Relaxed point defects in BaIn2Te4 (Cccm)

Each is one defect in a periodic cell, named by the atoms that it adds and removes. Nearby atoms may have rearranged, and its site needn't be the most stable one. Unless it was free, the lattice is the bulk crystal's, which may come from another functional.

Ba in place of one In atom (Ba9In15Te32, charge -1), loosely relaxed in r2SCAN+rVV10:
56
Lattice="7.1767 12.0895 0 7.1767 -12.0895 0 7.1767 0 -12.1847" pbc="T T T"
Te 11.929 -6.631 -12.18
In 14.25 -3.202 -12.179
Te 19.702 0.755 -12.182
In 17.954 2.879 -12.176
Te 16.008 6.998 -12.181
In 14.212 9.064 -12.173
Te 12.472 -3.015 -10.008
Te 16.144 2.974 -9.992
Te 12.442 9.104 -9.973
Te 9.412 2.79 -9.782
Ba 7.158 0.042 -9.171
Ba 10.828 5.997 -9.169
Ba 10.586 -6.02 -9.12
Ba 14.352 -0.019 -9.115
Te 12.593 -9.02 -8.341
Te 8.946 -2.985 -8.256
Te 16.143 -3.047 -8.283
Te 12.722 3.05 -8.179
In 7.248 3.144 -6.197
Te 9.141 5.179 -6.166
In 10.85 -9.206 -6.102
Te 12.428 -5.168 -6.109
In 7.169 -3.16 -6.077
In 14.347 -3.151 -6.12
In 10.735 -2.879 -6.075
Te 5.488 -0.859 -6.097
Te 12.66 -0.856 -6.087
Te 8.93 0.847 -6.113
Te 16.105 0.846 -6.08
In 10.849 2.887 -6.091
Te 12.422 6.918 -6.078
In 10.733 9.212 -6.092
Te 9.143 -6.914 -6.021
In 14.424 3.144 -5.979
Te 5.537 3.045 -4.004
Te 8.949 -3.058 -3.901
Te 8.926 9.097 -3.923
Te 12.583 3.066 -3.844
Ba 7.18 -0.026 -3.073
Ba 10.586 6.054 -3.062
Ba 10.831 -6.119 -3.021
Ba 14.328 0.024 -3.01
Te 9.416 -9.311 -2.404
Te 5.312 -3.032 -2.183
Te 12.469 -2.986 -2.212
Te 8.988 2.957 -2.194
Ba 7.304 -8.535 -0.006
Te 9.025 -5.223 -0.001
In 3.493 -2.924 -0.01
In 10.734 -2.862 -0.011
Te 8.771 -0.926 -0.002
Te 1.662 -0.821 0.001
Te 5.575 0.791 -0.004
In 3.661 2.802 0
In 7.229 3.102 -0.01
Te 5.345 5.145 -0.004

In in place of one Te atom (Ba8In17Te31, charge +1), loosely relaxed in r2SCAN+rVV10:
56
Lattice="7.1767 12.0895 0 7.1767 -12.0895 0 7.1767 0 -12.1847" pbc="T T T"
In 17.965 -2.939 -12.16
Te 16.053 -0.917 -12.181
Te 20.025 0.878 -12.165
Te 12.665 -7.007 -12.097
Te 16.247 -5.25 -12.13
Te 8.933 -0.895 -12.137
In 18.058 2.845 -12.124
In 14.783 -9.012 -11.949
Te 12.569 -3.127 -10.004
Te 16.144 2.927 -10.036
Te 12.587 9.032 -10
In 14.331 -5.86 -9.261
Ba 10.522 -6.103 -9.191
Ba 14.332 -0.052 -9.172
Ba 7.086 -0.039 -9.118
Ba 10.996 6.002 -9.127
Te 12.622 -9.052 -8.309
Te 16.18 -3.089 -8.269
Te 8.964 -3.015 -8.282
Te 12.588 2.949 -8.306
Te 12.454 -5.231 -6.181
Te 8.853 0.836 -6.162
Te 16.085 0.797 -6.171
In 10.807 -9.24 -6.127
Te 9.075 -6.97 -6.121
In 7.213 -3.18 -6.079
In 14.379 -3.195 -6.072
In 10.768 -2.91 -6.123
Te 5.468 -0.927 -6.07
Te 12.709 -0.91 -6.09
In 10.806 2.823 -6.123
In 7.189 3.141 -6.077
In 14.361 3.065 -6.095
Te 9.141 5.143 -6.15
Te 12.515 6.841 -6.057
In 10.772 9.087 -6.044
Te 9.009 -3.039 -3.916
Te 12.558 2.926 -3.931
Te 5.399 2.991 -3.934
Te 8.963 8.955 -3.89
Ba 10.767 -6.095 -3.09
Ba 7.181 -0.021 -3.037
Ba 14.454 -0.029 -3.039
Ba 10.847 5.936 -3.014
Te 8.92 -9.035 -2.408
Te 5.405 -3.092 -2.197
Te 12.55 -3.045 -2.167
Te 9.052 2.95 -2.12
In 3.339 2.868 -0.063
Te 9.04 6.864 -0.062
In 7.179 -3.177 -0.035
In 3.602 -2.985 -0.037
Te 5.344 0.849 -0.004
In 7.155 3.054 -0.018
Te 5.202 5.068 -0.025
In 7.182 8.944 -0.019

In in place of one Te atom (Ba8In17Te31, charge +3), relaxed in r2SCAN+rVV10:
56
Lattice="7.1767 12.0895 0 7.1767 -12.0895 0 7.1767 0 -12.1847" pbc="T T T"
Te 12.535 -6.869 -12.182
Te 16.117 -5.089 -12.18
In 14.329 -2.974 -12.18
In 11.7 -0.185 -12.174
Te 19.885 0.844 -12.182
In 10.771 2.695 -12.181
In 18.055 2.896 -12.168
Te 16.105 6.754 -12.158
In 14.161 8.782 -12.159
Te 12.383 -2.528 -10.123
Te 9.033 2.915 -10.009
Te 16.214 3.082 -10.012
Te 12.458 9.07 -9.996
Ba 10.833 -6.024 -9.07
Ba 7.107 -0.021 -9.075
Ba 10.731 6.03 -9.096
Ba 14.653 0.055 -8.979
Te 8.984 -3.036 -8.298
Te 16.187 -3.041 -8.251
Te 12.655 2.988 -8.338
Te 12.612 -9.052 -8.247
Te 12.692 -0.868 -6.154
Te 8.971 0.865 -6.181
In 10.862 2.911 -6.156
Te 9.109 -6.934 -6.103
Te 12.479 -5.179 -6.091
In 14.387 -3.154 -6.083
In 7.212 -3.146 -6.106
In 10.774 -2.895 -6.119
In 7.222 3.121 -6.069
In 14.399 3.108 -6.108
Te 9.118 5.16 -6.083
Te 12.491 6.909 -6.089
In 10.861 -9.177 -6.041
Te 5.509 -0.867 -6.036
Te 16.154 0.858 -6
In 10.776 9.187 -6.048
Te 8.997 -3.04 -3.925
Te 12.603 3.018 -3.94
Te 8.969 9.038 -3.881
Te 5.462 3 -3.849
Ba 7.462 0.059 -3.208
Ba 10.709 -6.074 -3.09
Ba 14.275 -0.042 -3.111
Ba 10.849 6.057 -3.105
Te 9.054 -9.18 -2.183
Te 12.501 -3.053 -2.18
Te 9.095 3.057 -2.196
Te 5.239 -2.564 -2.086
In 7.244 -8.96 -0.011
In 3.386 -3.135 -0.034
In 10.687 -2.839 -0.017
Te 1.593 -0.948 -0.01
Te 8.843 -0.709 -0.006
In 7.6 3.901 -0.04
Te 5.134 5.047 -0.016

In in place of one Te atom (Ba8In17Te31, charge -1), relaxed in r2SCAN+rVV10:
56
Lattice="7.1767 12.0895 0 7.1767 -12.0895 0 7.1767 0 -12.1847" pbc="T T T"
In 14.346 8.905 -12.176
In 14.436 -8.962 -12.112
Te 12.544 -6.88 -12.146
Te 16.207 -5.153 -12.132
In 14.367 -3.07 -12.115
In 10.783 -2.886 -12.139
In 17.96 -2.914 -12.148
Te 8.86 -0.837 -12.137
Te 16.12 -0.807 -12.144
Te 19.807 0.91 -12.134
In 10.986 2.512 -12.092
In 14.229 2.531 -12.118
In 17.897 2.984 -12.134
Te 12.531 5.011 -12.141
Te 16.291 6.919 -12.142
Te 12.562 -2.837 -9.96
Te 12.593 9.059 -9.982
Te 8.988 3 -9.932
Te 16.239 3.132 -9.899
Ba 10.858 5.988 -9.211
Ba 10.827 -6.012 -9.113
Ba 7.164 0.044 -9.111
Ba 14.569 0.112 -9.116
Te 12.608 -9.032 -8.24
Te 9.014 -2.989 -8.236
Te 16.212 -3.031 -8.234
Te 12.648 3.011 -8.245
In 10.828 -9.187 -6.079
In 14.415 -3.164 -6.06
In 7.233 -3.136 -6.052
Te 12.724 -0.866 -6.107
Te 8.894 0.854 -6.083
In 10.816 2.882 -6.099
In 7.242 3.178 -6.105
Te 9.155 5.202 -6.089
Te 12.482 6.938 -6.07
Te 9.14 -6.894 -6.025
Te 12.477 -5.172 -6.022
In 10.79 -2.877 -6.046
Te 5.544 -0.84 -6.018
Te 16.086 0.866 -6
In 14.389 3.17 -6.009
In 10.793 9.23 -6.037
Te 9.01 -3.02 -3.864
Te 12.534 3.033 -3.902
Te 5.46 3.059 -3.891
Te 8.997 9.101 -3.862
Ba 14.216 0.02 -3.026
Ba 7.339 0.097 -2.972
Ba 10.825 6.055 -2.992
Ba 10.809 -6.128 -2.89
Te 8.815 -9.045 -2.267
Te 12.568 -3.052 -2.155
In 3.592 0.61 -2.218
Te 9.055 3.1 -2.178
Te 5.419 -2.898 -2.118

In in place of one Te atom (Ba8In17Te31, charge +2, atomic moments summing to 0.5 μB), relaxed in r2SCAN+rVV10:
56
Lattice="7.1767 12.0895 0 7.1767 -12.0895 0 7.1767 0 -12.1847" pbc="T T T"
In 17.956 -2.965 -12.161
Te 16.047 -0.942 -12.177
Te 12.576 0.79 -12.182
Te 19.987 0.877 -12.174
In 14.355 3.04 -12.183
Te 12.557 -6.958 -12.144
Te 16.258 -5.287 -12.117
Te 8.931 -0.87 -12.132
In 17.998 2.846 -12.123
Te 12.568 -3.121 -9.996
Te 16.14 2.926 -10.006
Te 12.587 9.053 -10
Ba 10.513 -6.091 -9.153
Ba 14.362 -0.074 -9.142
Ba 7.079 -0.05 -9.096
Ba 11.043 6.036 -9.094
In 14.35 -5.774 -9.047
Te 12.618 -9.043 -8.31
Te 8.953 -3.018 -8.273
Te 12.6 2.948 -8.308
Te 16.193 -3.082 -8.247
Te 12.48 -5.223 -6.183
Te 8.858 0.833 -6.161
Te 9.138 5.144 -6.155
In 10.816 -9.24 -6.126
Te 9.072 -6.978 -6.075
In 7.219 -3.169 -6.055
In 14.386 -3.166 -6.051
In 10.766 -2.907 -6.129
Te 5.462 -0.924 -6.06
Te 12.695 -0.9 -6.099
Te 16.091 0.798 -6.131
In 10.804 2.821 -6.141
In 7.194 3.133 -6.087
In 14.353 3.058 -6.091
Te 12.531 6.847 -6.024
In 10.782 9.085 -6.012
Te 9.033 -3.042 -3.905
Te 12.536 2.93 -3.931
Te 5.412 3.003 -3.929
Te 8.964 8.952 -3.869
Ba 10.822 -6.037 -3.095
Ba 7.208 -0.058 -3.051
Ba 14.407 -0.102 -3.068
Ba 10.804 5.948 -3.035
Te 8.949 -9.068 -2.45
Te 5.409 -3.104 -2.186
Te 12.561 -3.052 -2.156
Te 9.033 2.944 -2.126
In 3.503 2.815 -0.258
In 7.361 -8.953 -0.12
In 7.182 -3.217 -0.023
In 3.607 -2.965 -0.031
Te 5.222 5.061 -0.025
Te 9.046 6.872 -0.045
In 7.193 8.954 -0.003

In in place of one Ba atom (Ba7In17Te32, charge +1), relaxed in r2SCAN+rVV10:
56
Lattice="7.1767 12.0895 0 7.1767 -12.0895 0 7.1767 0 -12.1847" pbc="T T T"
In 14.369 -8.981 -12.163
In 14.322 -3.066 -12.178
In 10.763 2.972 -12.176
Te 19.818 0.867 -12.141
Te 16.286 6.966 -12.088
In 14.327 8.91 -12.102
In 10.74 -2.791 -11.938
Te 8.706 -0.789 -11.599
Te 16.156 3.062 -10.079
Te 8.992 3.029 -10.024
Te 12.633 -3.041 -9.903
Te 12.55 9.196 -9.931
Ba 10.955 -6.176 -9.167
Ba 14.373 0.066 -9.166
Ba 10.717 6.034 -9.178
In 7.476 -0.952 -8.801
Te 12.471 -9.299 -8.394
Te 12.634 3.085 -8.37
Te 16.129 -3.043 -8.275
Te 8.928 -3.328 -8.076
Te 8.774 0.753 -6.508
Te 5.649 -0.972 -6.267
In 10.749 2.813 -6.32
In 7.091 3.102 -6.303
In 10.753 -9.233 -6.17
Te 9.042 5.089 -6.16
Te 9.085 -6.914 -6.097
In 14.37 -3.114 -6.073
Te 12.647 -0.84 -6.071
Te 15.975 0.871 -6.077
In 14.305 3.179 -6.09
In 10.755 9.18 -6.144
Te 12.464 -5.162 -6.029
Te 12.355 6.817 -6.043
In 10.775 -2.874 -5.934
In 7.166 -3.378 -5.836
Te 5.406 2.989 -4.031
Te 12.4 2.955 -4.021
Te 9.009 9.152 -3.915
Te 8.985 -3.019 -3.758
Ba 7.169 0.034 -3.124
Ba 10.793 -6.102 -3.027
Ba 14.309 0.067 -2.982
Ba 10.678 6.048 -3.025
Te 8.946 3.037 -2.253
Te 8.98 -9.065 -2.183
Te 12.632 -3 -2.14
Te 5.227 -2.873 -2.062
Te 5.322 -6.904 -0.091
Te 5.476 0.912 -0.054
In 10.767 2.895 -0.087
Te 9.11 -5.058 0.001
In 10.782 -2.743 -0.031
Te 8.846 -0.766 -0.041
In 7.187 3.176 -0.049
Te 5.326 5.253 -0.017

In in place of one Ba atom (Ba7In17Te32, charge -1), relaxed in r2SCAN+rVV10:
56
Lattice="7.1767 12.0895 0 7.1767 -12.0895 0 7.1767 0 -12.1847" pbc="T T T"
In 17.964 -2.912 -12.162
In 14.362 -8.983 -12.134
Te 8.875 -0.844 -12.134
Te 19.832 0.84 -12.134
In 10.746 2.912 -12.148
In 14.343 8.981 -12.123
Te 12.551 -3.011 -10.032
Te 8.977 2.985 -9.976
Te 16.143 3.019 -10.035
Te 12.539 9.117 -9.974
Ba 10.766 -6.037 -9.151
In 7.185 -0.004 -9.168
Ba 14.357 -0.007 -9.15
Ba 10.769 6.044 -9.148
Te 12.543 -9.104 -8.313
Te 9.002 -2.982 -8.314
Te 16.158 -3.007 -8.268
Te 12.558 3.04 -8.264
In 7.199 -3.124 -6.165
Te 5.507 -0.847 -6.172
Te 8.847 0.84 -6.17
In 7.158 3.12 -6.155
In 10.784 -9.189 -6.135
Te 9.071 -6.903 -6.093
Te 12.461 -5.19 -6.094
In 14.376 -3.166 -6.094
In 10.746 -2.905 -6.121
Te 12.679 -0.884 -6.079
Te 16.03 0.877 -6.087
In 10.76 2.85 -6.086
In 14.331 3.162 -6.08
Te 9.083 5.157 -6.098
Te 12.449 6.931 -6.099
In 10.767 9.237 -6.076
Te 8.957 -3.036 -3.941
Te 5.381 3.025 -3.945
Te 12.545 3.028 -3.904
Te 8.964 9.071 -3.904
Ba 7.179 -0.013 -3.099
Ba 10.768 6.031 -3.053
Ba 10.773 -6.055 -3.046
Ba 14.356 -0.014 -2.99
Te 8.971 -9.065 -2.151
Te 5.398 -3.028 -2.201
Te 12.576 -3.038 -2.155
Te 8.969 3.018 -2.202
Te 5.291 -6.922 -0.01
Te 9.058 -5.192 -0.002
In 7.167 -3.147 -0.012
In 3.584 -2.879 -0.038
Te 8.874 -0.872 -0.024
Te 5.478 0.869 -0.024
In 10.769 2.873 -0.029
In 7.185 3.144 -0.025
Te 5.297 5.192 -0.005
Te 9.059 6.919 -0.01
